Relaxed point defects in ErPtCu4 (R3m)

Each is one defect in a periodic cell, named by the atoms that it adds and removes. Nearby atoms may have rearranged, and its site needn't be the most stable one. Unless it was free, the lattice is the bulk crystal's, which may come from another functional.

One Er vacancy (Cu32Er7Pt8), relaxed in r2SCAN:
47
Lattice="4.8826 8.4569 0 4.8826 -8.4569 0 0 5.6379 -8.5826" pbc="T T T"
Pt 4.883 0.042 -8.151
Pt 2.477 4.208 -8.151
Pt 7.288 4.208 -8.151
Pt 4.883 8.457 -8.13
Cu 2.353 6.997 -7.386
Cu 7.412 6.997 -7.386
Cu 4.883 11.378 -7.386
Cu 4.883 2.819 -7.244
Cu 4.883 -1.423 -6.112
Cu 1.209 4.94 -6.112
Cu 8.556 4.94 -6.112
Cu 3.666 0.699 -6.005
Cu 6.099 0.699 -6.005
Cu 2.438 2.825 -6.005
Cu 7.327 2.825 -6.005
Cu 3.655 4.932 -6.005
Cu 6.11 4.932 -6.005
Cu 4.883 7.046 -6.025
Cu 3.661 9.162 -6.025
Cu 6.104 9.162 -6.025
Er 4.883 2.819 -4.293
Er 2.446 7.05 -4.337
Er 7.319 7.05 -4.337
Er 4.883 11.27 -4.337
Pt 4.883 -2.819 -3.912
Pt 2.429 1.403 -3.825
Pt 7.336 1.403 -3.825
Pt 4.883 5.652 -3.825
Cu 4.883 -0.003 -2.985
Cu 2.438 4.23 -2.985
Cu 7.327 4.23 -2.985
Cu 4.883 8.457 -2.876
Cu 4.883 -4.235 -1.781
Cu 3.656 -2.111 -1.781
Cu 6.109 -2.111 -1.781
Cu 2.41 0.003 -1.679
Cu 7.356 0.003 -1.679
Cu 1.207 2.085 -1.679
Cu 3.653 2.109 -1.709
Cu 6.112 2.109 -1.709
Cu 8.558 2.085 -1.679
Cu 4.883 4.239 -1.709
Cu 3.68 6.369 -1.679
Cu 6.085 6.369 -1.679
Er 2.456 -4.22 -0.027
Er 7.309 -4.22 -0.027
Er 4.883 -0.017 -0.027

One Pt vacancy (Cu32Er8Pt7), relaxed in r2SCAN:
47
Lattice="4.8826 8.4569 0 4.8826 -8.4569 0 0 5.6379 -8.5826" pbc="T T T"
Er 2.456 1.418 -8.579
Er 7.309 1.418 -8.579
Er 4.883 5.621 -8.579
Pt 4.883 0.018 -8.13
Pt 2.457 4.22 -8.13
Pt 7.309 4.22 -8.13
Pt 4.883 8.457 -8.114
Cu 4.883 2.819 -7.22
Cu 2.452 7.053 -7.232
Cu 7.313 7.053 -7.232
Cu 4.883 11.264 -7.232
Cu 4.883 -1.43 -6.021
Cu 3.668 0.691 -5.978
Cu 6.097 0.691 -5.978
Cu 2.433 2.831 -5.978
Cu 7.332 2.831 -5.978
Cu 1.203 4.943 -6.021
Cu 3.647 4.935 -5.978
Cu 6.118 4.935 -5.978
Cu 8.562 4.943 -6.021
Cu 4.883 7.053 -5.981
Cu 3.666 9.159 -5.981
Cu 6.099 9.159 -5.981
Er 4.883 -5.551 -4.283
Er 2.516 -1.453 -4.283
Er 7.249 -1.453 -4.283
Er 4.883 2.819 -4.284
Pt 2.424 1.4 -3.823
Pt 7.341 1.4 -3.823
Pt 4.883 5.658 -3.823
Cu 4.883 0.042 -2.958
Cu 2.478 4.207 -2.958
Cu 7.287 4.207 -2.958
Cu 4.883 8.457 -3.041
Cu 4.883 -4.195 -1.778
Cu 3.691 -2.131 -1.778
Cu 6.074 -2.131 -1.778
Cu 2.453 -0.007 -1.717
Cu 7.312 -0.007 -1.717
Cu 1.221 2.128 -1.717
Cu 3.657 2.111 -1.694
Cu 6.108 2.111 -1.694
Cu 8.545 2.128 -1.717
Cu 4.883 4.234 -1.694
Cu 3.65 6.336 -1.717
Cu 6.116 6.336 -1.717
Er 4.883 8.457 -0.026

One Cu vacancy (Cu31Er8Pt8), relaxed in r2SCAN:
47
Lattice="4.8826 8.4569 0 4.8826 -8.4569 0 0 5.6379 -8.5826" pbc="T T T"
Er 2.465 1.423 -8.576
Er 7.3 1.423 -8.576
Er 4.883 5.61 -8.576
Pt 4.883 -0.041 -8.116
Pt 2.406 4.249 -8.116
Pt 7.359 4.249 -8.116
Pt 4.883 8.457 -8.119
Cu 2.453 7.054 -7.277
Cu 7.312 7.054 -7.277
Cu 4.883 11.262 -7.277
Cu 4.883 -1.415 -5.99
Cu 3.661 0.68 -5.994
Cu 6.104 0.68 -5.994
Cu 2.419 2.83 -5.994
Cu 7.346 2.83 -5.994
Cu 1.216 4.936 -5.99
Cu 3.641 4.947 -5.994
Cu 6.124 4.947 -5.994
Cu 8.549 4.936 -5.99
Cu 4.883 7.048 -6
Cu 3.662 9.161 -6
Cu 6.103 9.161 -6
Er 4.883 2.819 -4.316
Er 2.445 7.049 -4.29
Er 7.32 7.049 -4.29
Er 4.883 11.272 -4.29
Pt 4.883 -2.819 -3.821
Pt 2.454 1.417 -3.834
Pt 7.311 1.417 -3.834
Pt 4.883 5.623 -3.834
Cu 4.883 0.004 -2.965
Cu 2.444 4.227 -2.965
Cu 7.321 4.227 -2.965
Cu 4.883 8.457 -2.983
Cu 4.883 -4.23 -1.703
Cu 3.66 -2.113 -1.703
Cu 6.105 -2.113 -1.703
Cu 2.443 0.004 -1.715
Cu 7.322 0.004 -1.715
Cu 1.225 2.114 -1.715
Cu 3.66 2.113 -1.7
Cu 6.105 2.113 -1.7
Cu 8.54 2.114 -1.715
Cu 4.883 4.231 -1.7
Cu 3.664 6.339 -1.715
Cu 6.101 6.339 -1.715
Er 4.883 8.457 -0.015
